Relaxed point defects in CuIn2AsS2 (I-4m2)

Each is one defect in a periodic cell, named by the atoms that it adds and removes. Nearby atoms may have rearranged, and its site needn't be the most stable one. Unless it was free, the lattice is the bulk crystal's, which may come from another functional.

One interstitial Ag atom (AgAs9Cu9In18S18, atomic moments summing to 0.7 μB), loosely relaxed in r2SCAN:
55
Lattice="-6.1494 -6.1494 -8.4081 -6.1494 6.1494 -8.4081 6.1494 -6.1494 -8.4081" pbc="T T T"
As -6.148 -4.104 -21.009
In -6.129 -6.152 -19.396
In -2.045 -6.144 -19.398
In -6.126 -2.056 -19.398
In -2.046 -2.058 -19.397
S -4.088 -6.134 -17.928
S -8.144 -2.048 -17.885
S -4.088 -2.047 -17.927
Cu -8.127 -4.093 -16.761
Cu -4.071 -4.093 -16.787
S -2.099 -8.381 -15.844
S -2.099 0.179 -15.843
S -1.998 -4.101 -15.711
S -10.253 0.013 -15.684
S -6.162 0.024 -15.67
S -6.088 -4.098 -15.617
In -1.979 -6.446 -14.378
In -1.982 -1.755 -14.375
In -10.223 -2.032 -14.205
In -6.13 -2.016 -14.193
Ag -2.862 -4.102 -13.315
As -0.016 -6.21 -12.663
As -0.018 -1.996 -12.661
As -4.079 -6.296 -12.592
As -8.185 -2.026 -12.603
As -4.081 -1.911 -12.591
As -8.203 2.049 -12.59
As -4.11 2.047 -12.56
In -0.116 -4.105 -11.12
In 4.023 -4.099 -11.058
In -4.189 -4.106 -10.92
In -4.066 0.053 -10.881
In -4.065 4.038 -10.88
S 1.937 -4.091 -9.658
S -6.232 -4.094 -9.56
S -2.076 -4.093 -9.537
S -6.161 0.014 -9.491
S -1.997 0.011 -9.473
S -6.161 4.1 -9.493
Cu 1.963 -6.107 -8.49
Cu 1.964 -2.076 -8.49
Cu -6.127 -6.13 -8.432
Cu -2.047 -6.128 -8.398
Cu -6.129 -2.058 -8.433
Cu -2.051 -2.065 -8.392
Cu -6.07 2.055 -8.367
S -4.108 -2.062 -7.275
S -0.013 -2.074 -7.262
S -4.04 2.051 -7.242
In -4.096 -4.101 -5.793
In -0.004 -4.101 -5.775
In 4.082 -4.102 -5.757
In -4.071 -0.018 -5.797
In 0.02 -0.034 -5.787
As -2.033 -0.023 -4.193

One interstitial P atom (As9Cu9In18PS18, charge -3), loosely relaxed in r2SCAN:
55
Lattice="-6.1494 -6.1494 -8.4081 -6.1494 6.1494 -8.4081 6.1494 -6.1494 -8.4081" pbc="T T T"
As -6.143 -4.136 -21.041
In -6.305 -2.15 -19.402
In -10.147 -2.022 -19.137
In -2.086 -1.377 -18.264
S -4.09 -6.529 -18.241
S -4.426 -3.054 -18.111
S -8.09 -2.002 -17.699
Cu -4.167 -4.868 -16.678
P -4.238 -1.71 -16.506
S -2.04 -8.209 -15.674
S -2.057 -4.453 -15.727
S -6.198 -4.472 -15.598
S -10.146 0.19 -15.564
S -1.914 0.322 -15.615
S -6.216 0.503 -15.502
In -2.363 -2.107 -14.656
In -6.067 -2.027 -14.661
In -2.111 -10.124 -14.076
In -2.029 -6.276 -14.084
As -0.201 -2.116 -12.941
As -8.096 -1.963 -12.876
As -4.181 -2.035 -12.736
As 0.085 -6.247 -12.572
As -4.075 -6.226 -12.472
As -4.14 2.181 -12.456
As -8.263 2.614 -12.201
In -8.153 -4.068 -11.344
In -8.187 0.147 -11.303
In -0.008 -4.045 -11.189
In -0.045 -0.159 -11.205
In -4.073 -4.014 -11.105
In -4.1 -0.044 -11.111
S 2.085 -3.974 -9.775
S -6.161 -4.045 -9.687
S -6.177 -0.054 -9.677
S -2.011 -4.023 -9.638
S -2.036 -0.04 -9.639
S -5.777 4.109 -9.074
Cu -6.159 -2.055 -8.494
Cu -2.014 -2.033 -8.397
Cu -6.128 1.862 -8.406
Cu -2.039 1.922 -8.36
Cu -1.995 -5.956 -8.31
Cu -6.007 -5.917 -8.339
Cu 2.014 -5.687 -8.335
Cu 2.064 -2.156 -8.34
S -4.105 -2.072 -7.292
S 0.033 -2.044 -7.227
S -4.072 1.946 -7.241
In -4.134 4.121 -5.899
In -3.951 -0.065 -5.772
In -3.924 -3.974 -5.619
In -0.058 -0.151 -5.598
In -0.199 -3.845 -5.485
As -2.077 -0.301 -4.009

One interstitial P atom (As9Cu9In18PS18, charge -1), loosely relaxed in r2SCAN:
55
Lattice="-6.1494 -6.1494 -8.4081 -6.1494 6.1494 -8.4081 6.1494 -6.1494 -8.4081" pbc="T T T"
Cu -6.122 -6.156 -25.145
As -6.151 -4.103 -20.864
In -1.949 -6.127 -19.473
In -1.952 -1.996 -19.465
In -1.981 -10.212 -19.393
In -6.127 -6.016 -19.059
In -6.138 -2.22 -19.033
S -8.465 -1.877 -17.976
S -3.84 -6.145 -17.889
S -3.854 -2.033 -17.884
S -6.543 -4.144 -17.187
Cu -3.999 -8.197 -16.78
Cu 0.03 -8.19 -16.751
Cu -3.452 -4.101 -16.784
S -6.124 0.006 -15.729
S -1.983 -8.207 -15.565
S -10.26 0.026 -15.551
S -1.99 -0.01 -15.56
P -5.322 -4.086 -15.519
S -1.631 -4.118 -15.439
In -6.077 -6.107 -14.254
In -6.137 -2.067 -14.294
In -2.003 -10.257 -14.105
In 1.993 -2.002 -14.055
In -1.942 -6.198 -14.031
In -1.973 -2.033 -14.043
As -4.158 2.015 -12.665
As -4.091 -6.172 -12.587
As -4.13 -2.139 -12.624
As -8.138 -2.04 -12.631
As -8.138 2.089 -12.634
As 0.025 -1.914 -12.356
As 0.054 -6.315 -12.348
In -4.231 -0.082 -11.143
In -4.208 4.065 -11.086
In -4.076 -4.144 -10.97
In 0.046 -4.114 -10.987
S -2.339 -0.147 -9.625
S -6.114 -4.102 -9.48
S -2.043 -4.083 -9.507
S 2.133 -4.083 -9.503
S -6.131 -0.01 -9.529
S -6.137 4.113 -9.511
Cu -2.627 2.039 -8.738
Cu -5.942 2.043 -8.456
Cu 2.15 -6.124 -8.373
Cu -2.105 -2.074 -8.373
Cu -2.106 -6.073 -8.348
S 0.02 -1.996 -7.33
S -4.107 -2.05 -7.156
S -4.12 2.056 -7.065
In -0.005 -4.065 -5.912
In -4.14 -4.082 -5.673
In -4.13 -0.035 -5.647
As -1.964 0.063 -4.22

One interstitial P atom (As9Cu9In18PS18, charge +1), loosely relaxed in r2SCAN:
55
Lattice="-6.1494 -6.1494 -8.4081 -6.1494 6.1494 -8.4081 6.1494 -6.1494 -8.4081" pbc="T T T"
As -6.169 -4.065 -20.923
In -1.967 -6.138 -19.501
In -1.967 -1.999 -19.502
In -2.03 -10.219 -19.433
In -6.133 -6.094 -19.251
In -6.134 -2.023 -19.271
S -3.902 -6.206 -17.955
S -8.406 -1.919 -17.951
S -3.905 -1.933 -17.964
P -6.213 -4.052 -17.489
Cu -3.893 -4.069 -16.971
Cu -0.02 -12.263 -16.786
Cu -4.037 -8.214 -16.822
Cu -0.022 -8.195 -16.79
S -6.146 0.04 -15.756
S -2.036 -8.209 -15.618
S -1.99 -4.077 -15.637
S -2.042 0.047 -15.623
S -10.293 0.061 -15.639
S -5.823 -4.079 -15.425
In -2.035 -6.157 -14.181
In -2.033 -2 -14.178
In -2.04 -10.232 -14.125
In -6.141 -1.837 -14.138
As -8.225 -2.047 -12.661
As -0.004 -6.173 -12.551
As -4.097 -6.146 -12.599
As -4.096 -2.065 -12.6
As -4.148 2.039 -12.614
As -8.189 2.08 -12.649
As -0.002 -1.943 -12.543
In -0.004 -4.062 -11.059
In -4.232 4.101 -11.05
In -4.139 -4.109 -10.994
In -4.222 -0.024 -11.039
S -2.061 -4.075 -9.565
S 2.058 -4.065 -9.58
S -6.172 -4.078 -9.531
S -2.252 -0.087 -9.526
S -6.184 -0.006 -9.526
S -6.186 4.154 -9.529
Cu -2.382 2.077 -8.773
Cu -6.181 2.071 -8.47
Cu -2.11 -6.07 -8.391
Cu 2.107 -6.07 -8.42
Cu -2.115 -2.088 -8.38
S 0.007 -2.062 -7.345
S -4.183 2.078 -7.283
S -4.148 -2.06 -7.23
In -0.009 -4.088 -5.846
In -4.152 0.002 -5.812
In -4.153 4.152 -5.809
In -4.159 -4.074 -5.729
In 0.013 -0.178 -5.738
As -2.068 0.059 -4.257

One interstitial P atom (As9Cu9In18PS18, charge -2, atomic moments summing to 0.7 μB), loosely relaxed in r2SCAN:
55
Lattice="-6.1494 -6.1494 -8.4081 -6.1494 6.1494 -8.4081 6.1494 -6.1494 -8.4081" pbc="T T T"
As -6.154 -4.22 -21.069
In -6.189 -2.107 -19.589
In -2.013 -2.075 -19.551
In -1.983 -6.292 -19.407
In -1.94 -10.17 -19.325
S -4.113 -2.059 -18.112
S -4.084 -6.225 -18.019
S -8.188 -2.144 -18.036
Cu -4.144 -4.145 -16.97
Cu -12.151 -0.106 -16.871
Cu -8.247 -0.111 -16.897
Cu -3.981 -8.112 -16.624
Cu -0.121 -8.102 -16.616
S -2.033 -4.121 -15.95
S -6.174 0.061 -15.86
S -1.941 0.122 -15.871
S -6.198 -4.294 -15.85
S -10.191 -0.061 -15.668
S -2.056 -7.958 -15.384
In -2.766 -1.951 -14.852
In -5.66 -2.113 -14.705
In -2.014 -10.155 -14.337
In -6.121 -6.144 -14.14
In -10.129 -2.076 -14.013
In -2.102 -5.087 -13.651
As -0.076 -2.211 -12.672
As -7.858 -2.112 -12.674
As -4.025 1.726 -12.686
As -8.164 1.945 -12.609
As -4.114 -6.257 -12.49
As 0.035 -6.045 -12.522
P -2.484 -2.634 -12.482
As -5.151 -2.443 -12.178
In -4.111 -0.361 -11.068
In 0.024 -0.181 -11.094
In -4.052 3.817 -11.149
In 0.196 -4.041 -10.858
In -4.113 -4.35 -10.691
S -6.096 4.069 -9.661
S -2.058 -0.111 -9.614
S -6.119 -0.002 -9.491
S -1.944 -4.138 -9.416
S 2.195 -3.993 -9.412
S -6.187 -4.066 -9.253
Cu 2.086 -6.171 -8.514
Cu -2.119 1.934 -8.516
Cu -6.055 2.061 -8.486
Cu -2.03 -2.067 -8.344
S -4.074 2.061 -7.282
S 0.038 -2.058 -7.185
S -4.082 -2.035 -7.19
In 0.032 -4.173 -5.806
In -4.07 -4.149 -5.806
In -4.119 0.059 -5.788
As -2.049 0.08 -4.167

One interstitial P atom (As9Cu9In18PS18, atomic moments summing to 0.8 μB), relaxed in r2SCAN:
55
Lattice="-6.1494 -6.1494 -8.4081 -6.1494 6.1494 -8.4081 6.1494 -6.1494 -8.4081" pbc="T T T"
Cu -6.131 -6.142 -25.147
As -6.157 -4.103 -20.866
In -1.957 -6.155 -19.479
In -1.963 -2 -19.471
In -1.981 -10.225 -19.4
In -6.103 -6.076 -19.15
In -6.109 -2.131 -19.149
S -3.868 -6.181 -17.906
S -3.881 -2.01 -17.905
S -8.407 -1.905 -17.943
S -6.423 -4.111 -17.256
Cu -3.996 -8.212 -16.775
Cu -3.591 -4.099 -16.788
Cu 0.02 -8.197 -16.746
S -6.109 0.011 -15.715
S -1.99 -8.21 -15.564
S -10.26 0.034 -15.574
S -1.995 0.005 -15.563
P -5.434 -4.101 -15.471
S -1.754 -4.106 -15.465
In -6.073 -6.195 -14.217
In -6.09 -2.004 -14.233
In -2.017 -10.251 -14.098
In -1.968 -6.198 -14.051
In -10.272 -2.004 -14.107
In -1.974 -2.012 -14.055
As -4.082 -6.162 -12.561
As -8.136 -2.06 -12.643
As -4.093 -2.093 -12.576
As -4.138 2.028 -12.61
As -8.152 2.074 -12.616
As 0.055 -6.244 -12.415
As 0.047 -1.956 -12.417
In -4.205 -0.048 -11.065
In -4.083 -4.124 -10.959
In 0.053 -4.101 -10.97
In -4.201 4.088 -11.048
S -6.122 -4.094 -9.483
S -2.032 -4.093 -9.506
S 2.135 -4.088 -9.51
S -2.264 -0.141 -9.549
S -6.151 -0.015 -9.513
S -6.154 4.126 -9.506
Cu -2.481 2.045 -8.661
Cu -6.065 2.049 -8.462
Cu 2.152 -6.123 -8.377
Cu -2.086 -6.094 -8.348
Cu -2.089 -2.093 -8.349
S 0.039 -2.052 -7.303
S -4.112 -2.069 -7.167
S -4.171 2.054 -7.148
In 0.005 -4.097 -5.85
In -4.138 -4.091 -5.672
In -4.115 -0.034 -5.697
As -1.979 0.053 -4.231

One interstitial Co atom (As9CoCu9In18S18, charge +3, atomic moments summing to 1.9 μB), loosely relaxed in r2SCAN:
55
Lattice="-6.1494 -6.1494 -8.4081 -6.1494 6.1494 -8.4081 6.1494 -6.1494 -8.4081" pbc="T T T"
As -6.153 -4.101 -21.065
In -6.154 -6.129 -19.465
In -2.068 -6.126 -19.47
In -6.157 -2.074 -19.467
In -2.07 -2.064 -19.473
S -4.11 -6.155 -17.994
S -8.205 -2.03 -17.985
S -4.111 -2.036 -17.996
Cu -4.107 -4.095 -16.962
Cu -0.029 -8.162 -16.807
Cu -8.199 -0.027 -16.809
Cu -0.034 -0.03 -16.809
S -2.089 -8.201 -15.693
S -10.265 -0.014 -15.701
S -6.14 0.002 -15.698
S -2.091 -0.001 -15.697
S -6.063 -4.099 -15.612
S -2.146 -4.097 -15.617
Co -4.104 -4.131 -14.376
In -1.985 -6.253 -14.162
In -6.248 -1.947 -14.166
In -1.982 -1.947 -14.162
As -4.111 2.041 -12.655
As -8.218 2.054 -12.659
As -4.122 -6.06 -12.611
As 0.024 -6.144 -12.59
As -8.257 -2.053 -12.594
As -4.118 -2.149 -12.621
As 0.027 -2.056 -12.589
In -4.113 4.067 -11.051
In -0.027 -4.101 -11.006
In 4.09 -4.095 -11.008
In -4.111 0.012 -11.049
In -4.117 -4.102 -10.828
S 2.033 -4.095 -9.554
S -6.172 -0.01 -9.577
S -2.053 -0.009 -9.575
S -6.173 4.12 -9.581
S -6.204 -4.092 -9.466
S -2.03 -4.09 -9.464
Cu -6.051 2.056 -8.575
Cu -2.21 2.054 -8.59
Cu 2.035 -6.145 -8.452
Cu 2.039 -2.05 -8.452
Cu -2.043 -2.011 -8.398
S -4.113 -2.032 -7.292
S 0.016 -2.05 -7.287
S -4.123 2.053 -7.284
In -4.11 -4.098 -5.843
In -0.017 -4.1 -5.821
In 4.094 -4.103 -5.82
In -0.105 -0.104 -5.755
In -4.122 0.008 -5.825
In -4.117 4.097 -5.821
As -2.115 0.014 -4.187

One interstitial Co atom (As9CoCu9In18S18, charge +1, atomic moments summing to 1.9 μB), loosely relaxed in r2SCAN:
55
Lattice="-6.1494 -6.1494 -8.4081 -6.1494 6.1494 -8.4081 6.1494 -6.1494 -8.4081" pbc="T T T"
As -6.161 -4.057 -21.044
In -2.048 -6.109 -19.476
In -2.067 -2.029 -19.459
In -6.141 -6.079 -19.44
In -6.161 -2.028 -19.437
S -4.083 -6.142 -17.99
S -8.21 -2.033 -17.953
S -4.108 -2.011 -17.98
Cu -4.035 -4.086 -16.998
Cu -4.109 -8.181 -16.842
Cu -0.031 -8.171 -16.83
S -2.077 -8.182 -15.698
S -2.011 -4.095 -15.665
S -10.274 0.026 -15.701
S -6.161 0.014 -15.723
S -2.071 0.059 -15.723
S -6.011 -4.136 -15.607
Co -3.988 -3.695 -14.479
In -2.067 -10.218 -14.224
In -2.067 -6.191 -14.176
In -10.241 -2.001 -14.228
In -6.209 -1.987 -14.236
In -1.948 -1.902 -14.209
As -4.136 -6.177 -12.593
As -0.011 -6.117 -12.6
As -4.069 -2.128 -12.613
As -8.212 -2.036 -12.615
As 0.047 -2.001 -12.588
As -4.118 2.006 -12.629
As -8.218 2.081 -12.648
In -4.129 -4.135 -10.978
In -0.029 -4.071 -11.017
In 4.083 -4.088 -11.019
In -4.113 -0.028 -11.014
In -4.125 4.039 -11.013
S 2.031 -4.064 -9.56
S -6.176 0.008 -9.563
S -2.048 -0.005 -9.554
S -6.188 4.122 -9.555
S -6.189 -4.071 -9.54
S -2.066 -4.08 -9.541
Cu -2.489 2.051 -8.752
Cu 2.032 -6.106 -8.452
Cu -6.129 2.06 -8.506
Cu -6.16 -6.134 -8.438
Cu -2.078 -6.131 -8.409
Cu -2.068 -2.048 -8.39
S -0.001 -2.063 -7.294
S -4.128 -2.027 -7.293
S -4.18 2.072 -7.25
In -4.119 -4.075 -5.828
In -0.014 -4.105 -5.827
In -0.049 -0.067 -5.78
In -4.136 -0.004 -5.811
As -2.102 0.028 -4.207

One interstitial Co atom (As9CoCu9In18S18, charge -1), loosely relaxed in r2SCAN:
55
Lattice="-6.1494 -6.1494 -8.4081 -6.1494 6.1494 -8.4081 6.1494 -6.1494 -8.4081" pbc="T T T"
As -6.258 -4.155 -21.055
In -2.04 -10.124 -19.471
In -2.045 -6.287 -19.471
In -6.265 -2.083 -19.49
In -2.068 -2.059 -19.509
S -4.139 -2.05 -18.06
S -4.092 -6.167 -17.973
S -8.28 -2.055 -17.977
Cu -0.049 -8.199 -16.764
Cu -4.225 -4.132 -16.85
Cu -8.32 -0.024 -16.829
Co -2.977 -2.058 -15.969
S -2.122 -4.057 -15.814
S -2.117 -0.056 -15.801
S -6.259 -4.148 -15.722
S -10.331 -0.028 -15.659
S -6.26 0.052 -15.733
S -2.109 -8.195 -15.638
In -5.251 -2.046 -14.655
In -2.144 -6.07 -14.279
In -9.957 -2.057 -14.18
In -1.793 -2.053 -13.873
As -7.775 -2.055 -12.785
As -4.141 -6.073 -12.602
As -0.097 -6.145 -12.636
As -8.254 1.991 -12.599
As -4.154 1.985 -12.603
As 0.305 -2.077 -12.483
As -3.94 -2.042 -12.372
In -4.129 4.105 -11.123
In -0.014 -4.157 -10.962
In -0.021 0.005 -10.969
In -4.153 -4.106 -10.888
In -4.153 0.02 -10.884
S 2.066 -4.078 -9.559
S -6.166 4.101 -9.627
S -6.215 -4.105 -9.467
S -2.056 -4.097 -9.486
S -6.217 0.009 -9.469
S -2.056 -0.003 -9.483
Cu -6.18 2.102 -8.454
Cu -6.184 6.098 -8.461
Cu 1.936 -6.125 -8.434
Cu 2.014 -2.05 -8.387
Cu -2.167 2.064 -8.407
Cu -2.067 -2.053 -8.345
S -4.132 -2.059 -7.228
S -0.018 -2.049 -7.217
S -4.181 2.059 -7.244
In 3.988 -4.176 -5.88
In -4.159 -4.127 -5.775
In -0.063 -4.128 -5.787
In -4.151 0.005 -5.77
In -0.049 0.025 -5.783
As -2.095 0.045 -4.188

One interstitial Co atom (As9CoCu9In18S18, atomic moments summing to 1.1 μB), loosely relaxed in r2SCAN:
55
Lattice="-6.1494 -6.1494 -8.4081 -6.1494 6.1494 -8.4081 6.1494 -6.1494 -8.4081" pbc="T T T"
As -6.22 -4.149 -21.037
In -2.035 -10.136 -19.506
In -2.037 -6.284 -19.505
In -6.291 -2.063 -19.498
In -2.058 -2.06 -19.531
S -4.146 -2.049 -18.062
S -4.07 -6.18 -17.988
S -8.279 -2.05 -17.965
Cu -4.163 -4.145 -16.863
Cu -0.043 -4.065 -16.87
Cu -0.043 -0.04 -16.87
Cu -0.044 -8.204 -16.787
Cu -8.304 -0.015 -16.828
Co -3.005 -2.059 -15.936
S -6.228 0.062 -15.755
S -6.23 -4.164 -15.749
S -2.101 -4.071 -15.74
S -10.328 -0.022 -15.676
S -2.099 -0.039 -15.738
S -2.097 -8.206 -15.642
In -5.376 -2.051 -14.611
In -2.15 -6.13 -14.213
In -9.96 -2.058 -14.219
In -1.827 -2.051 -13.786
As -7.798 -2.06 -12.806
As -4.178 -6.089 -12.594
As -0.071 -6.125 -12.63
As -8.253 1.991 -12.616
As -4.179 1.993 -12.591
As 0.319 -2.06 -12.493
As -3.99 -2.044 -12.37
In -4.137 4.102 -11.093
In -0.016 -4.135 -10.961
In -0.018 0.009 -10.956
In -4.143 -4.126 -10.885
In -4.146 0.032 -10.877
S 2.08 -4.069 -9.582
S -6.183 4.099 -9.614
S -6.22 -4.107 -9.488
S -2.053 -4.092 -9.485
S -6.225 0.003 -9.485
S -2.054 -0.005 -9.48
Cu 1.992 -6.109 -8.456
Cu 2.023 -2.053 -8.387
Cu -2.156 2.063 -8.413
Cu -2.069 -2.053 -8.345
S -4.182 2.057 -7.264
S -4.139 -2.059 -7.247
S -0.014 -2.052 -7.239
In -4.148 -4.123 -5.799
In -0.068 -4.12 -5.806
In 3.999 -4.133 -5.802
In -4.147 0.003 -5.798
In -0.068 0.013 -5.804
As -2.104 0.04 -4.207

One interstitial Co atom (As9CoCu9In18S18, charge +2, atomic moments summing to 2.8 μB), loosely relaxed in r2SCAN:
55
Lattice="-6.1494 -6.1494 -8.4081 -6.1494 6.1494 -8.4081 6.1494 -6.1494 -8.4081" pbc="T T T"
As -6.153 -4.105 -21.061
In -6.146 -6.124 -19.453
In -2.056 -6.126 -19.461
In -6.151 -2.082 -19.459
In -2.063 -2.075 -19.466
S -4.101 -6.156 -17.987
S -8.201 -2.024 -17.981
S -4.107 -2.043 -17.992
Cu -4.091 -4.1 -16.938
Cu -0.021 -8.167 -16.81
Cu -8.215 -0.025 -16.793
Cu -0.026 -0.03 -16.81
S -2.078 -8.213 -15.721
S -10.273 -0.012 -15.696
S -6.146 0.005 -15.713
S -2.086 0.004 -15.717
S -6.053 -4.104 -15.593
S -2.114 -4.104 -15.62
Co -4.07 -4.07 -14.352
In -2.041 -10.254 -14.244
In -2.004 -6.279 -14.175
In -6.254 -1.932 -14.173
In -2.011 -1.93 -14.169
As -8.207 2.047 -12.655
As -4.104 2.062 -12.66
As -4.128 -6.053 -12.623
As 0.007 -6.145 -12.588
As -8.263 -2.062 -12.588
As -4.137 -2.133 -12.603
As 0.001 -2.061 -12.581
In -0.038 -4.107 -10.986
In 4.079 -4.104 -10.988
In -4.096 0.037 -11.047
In -4.101 4.089 -11.047
In -4.126 -4.094 -10.845
S -6.156 -0.01 -9.583
S -2.049 -0.01 -9.569
S -6.162 4.122 -9.587
S -6.205 -4.096 -9.483
S -2.05 -4.095 -9.474
S 2.02 -4.102 -9.543
Cu -6.027 2.059 -8.596
Cu -2.24 2.058 -8.616
Cu 2.033 -6.153 -8.447
Cu 2.04 -2.056 -8.45
Cu -2.052 -2.02 -8.386
S 0.013 -2.061 -7.307
S -4.114 -2.04 -7.292
S -4.122 2.053 -7.273
In -4.107 -4.101 -5.838
In -0.019 -4.103 -5.834
In -0.1 -0.126 -5.766
In -4.132 -0.01 -5.827
In -4.137 4.109 -5.821
As -2.112 0.011 -4.185
